Relaxed structures: P63/mmc Ti3AlC2(0001) on Pmmn CuTe(001)

6 cells of Ti3AlC2(0001) on 4 of CuTe(001), with [11-20] along [100]; the film is strained by +4.2% and +0.0% in the plane and −1.1% along its normal. The learned potential PET-MAD placed the film on the substrate, for up to three pairs of terminations. DFT then relaxed up to 6 Å on each side of the interface, with the rest of the substrate held and the rest of the film rigid, and the same atoms of each slab alone.

The interface (12 Al, 24 C, 16 Cu, 16 Te and 36 Ti atoms), relaxed in r2SCAN+rVV10:
104
Lattice="3.1949 0 0 0 15.9377 0 0 0 43.2" pbc="T T F"
Te 1.595 3.972 7.035
Te 1.595 7.956 7.035
Te 1.595 11.94 7.035
Te 1.595 15.925 7.035
Cu 1.599 1.978 8.698
Cu 1.599 5.963 8.698
Cu 1.599 9.947 8.698
Cu 1.599 13.932 8.698
Cu 0.006 3.976 9.217
Cu 0.006 7.96 9.217
Cu 0.006 11.945 9.217
Cu 0.006 15.929 9.217
Te 3.192 1.985 10.87
Te 3.192 5.969 10.87
Te 3.192 9.953 10.87
Te 3.192 13.938 10.87
Te 1.632 7.944 13.811
Te 1.639 11.961 13.893
Te 1.641 3.921 14.132
Te 1.643 15.935 14.195
Cu 1.638 6.018 15.52
Cu 1.638 9.942 15.454
Cu 1.643 13.851 15.623
Cu 1.646 1.991 15.77
Cu 0.038 8.018 15.856
Cu 0.042 11.866 15.966
Cu 0.044 4.068 16.278
Cu 0.047 15.807 16.352
Te 0.046 6.327 17.793
Te 0.049 13.633 17.907
Te 0.049 1.932 17.972
Te 1.649 9.742 17.985
Ti 1.649 7.631 20.033
Ti 0.051 4.932 20.148
Ti 0.052 10.321 20.125
Ti 1.649 12.998 20.121
Ti 0.051 15.595 20.077
Ti 1.648 2.333 20.163
C 1.649 0.534 21.1
C 1.649 5.846 21.103
C 0.051 8.521 21.087
C 0.051 3.198 21.202
C 1.649 11.204 21.154
C 0.051 13.854 21.172
Ti 0.051 1.427 22.443
Ti 1.649 4.088 22.447
Ti 0.052 6.761 22.41
Ti 1.649 9.396 22.418
Ti 0.051 12.071 22.428
Ti 1.649 14.727 22.432
C 1.649 2.323 23.713
C 0.052 4.987 23.71
C 1.649 7.639 23.692
C 0.052 10.293 23.699
C 1.649 12.95 23.714
C 0.052 15.606 23.711
Ti 1.649 0.55 24.761
Ti 0.052 3.206 24.761
Ti 1.649 5.862 24.761
Ti 0.052 8.519 24.761
Ti 1.649 11.175 24.761
Ti 0.052 13.831 24.761
Al 0.051 1.429 27.029
Al 1.649 4.085 27.029
Al 0.051 6.742 27.029
Al 1.649 9.398 27.029
Al 0.051 12.054 27.029
Al 1.649 14.711 27.029
Ti 1.649 0.55 29.297
Ti 0.051 3.207 29.297
Ti 1.649 5.863 29.297
Ti 0.051 8.519 29.297
Ti 1.649 11.175 29.297
Ti 0.051 13.832 29.297
C 1.648 2.326 30.35
C 0.051 4.982 30.35
C 1.648 7.639 30.35
C 0.051 10.295 30.35
C 1.648 12.951 30.35
C 0.051 15.607 30.35
Ti 0.05 1.442 31.627
Ti 1.647 4.098 31.627
Ti 0.05 6.755 31.627
Ti 1.647 9.411 31.627
Ti 0.05 12.067 31.627
Ti 1.647 14.724 31.627
C 1.648 0.553 32.903
C 0.051 3.209 32.903
C 1.648 5.865 32.903
C 0.051 8.522 32.903
C 1.648 11.178 32.903
C 0.051 13.834 32.903
Ti 1.648 2.33 33.963
Ti 0.051 4.986 33.963
Ti 1.648 7.642 33.963
Ti 0.051 10.299 33.963
Ti 1.648 12.955 33.963
Ti 0.051 15.611 33.963
Al 0.056 1.472 36.184
Al 1.654 4.128 36.184
Al 0.056 6.784 36.184
Al 1.654 9.441 36.184
Al 0.056 12.097 36.184
Al 1.654 14.753 36.184

The strained slab of P63/mmc Ti3AlC2(0001) alone (12 Al, 24 C and 36 Ti atoms), relaxed in r2SCAN+rVV10:
72
Lattice="3.1949 0 0 0 15.9377 0 0 0 30.24" pbc="T T F"
Ti 1.655 2.313 7.073
Ti 0.058 4.969 7.073
Ti 1.655 7.625 7.073
Ti 0.058 10.281 7.073
Ti 1.655 12.938 7.073
Ti 0.058 15.594 7.073
C 1.655 0.529 8.051
C 0.058 3.185 8.051
C 1.655 5.842 8.051
C 0.058 8.498 8.051
C 1.655 11.154 8.051
C 0.058 13.81 8.051
Ti 0.058 1.417 9.383
Ti 1.655 4.073 9.383
Ti 0.058 6.73 9.383
Ti 1.655 9.386 9.383
Ti 0.058 12.042 9.383
Ti 1.655 14.698 9.383
C 1.655 2.305 10.651
C 0.058 4.961 10.651
C 1.655 7.618 10.651
C 0.058 10.274 10.651
C 1.655 12.93 10.651
C 0.058 15.586 10.651
Ti 1.655 0.527 11.704
Ti 0.058 3.183 11.704
Ti 1.655 5.839 11.704
Ti 0.058 8.495 11.704
Ti 1.655 11.152 11.704
Ti 0.058 13.808 11.704
Al 0.057 1.406 13.972
Al 1.655 4.062 13.972
Al 0.057 6.718 13.972
Al 1.655 9.375 13.972
Al 0.057 12.031 13.972
Al 1.655 14.687 13.972
Ti 1.655 0.527 16.241
Ti 0.058 3.183 16.241
Ti 1.655 5.839 16.241
Ti 0.058 8.496 16.241
Ti 1.655 11.152 16.241
Ti 0.058 13.808 16.241
C 1.654 2.303 17.294
C 0.057 4.959 17.294
C 1.654 7.615 17.294
C 0.057 10.271 17.294
C 1.654 12.928 17.294
C 0.057 15.584 17.294
Ti 0.056 1.419 18.571
Ti 1.653 4.075 18.571
Ti 0.056 6.731 18.571
Ti 1.653 9.387 18.571
Ti 0.056 12.044 18.571
Ti 1.653 14.7 18.571
C 1.654 0.529 19.846
C 0.057 3.186 19.846
C 1.654 5.842 19.846
C 0.057 8.498 19.846
C 1.654 11.155 19.846
C 0.057 13.811 19.846
Ti 1.654 2.306 20.906
Ti 0.057 4.963 20.906
Ti 1.654 7.619 20.906
Ti 0.057 10.275 20.906
Ti 1.654 12.931 20.906
Ti 0.057 15.588 20.906
Al 0.062 1.448 23.128
Al 1.66 4.105 23.128
Al 0.062 6.761 23.128
Al 1.66 9.417 23.128
Al 0.062 12.073 23.128
Al 1.66 14.73 23.128
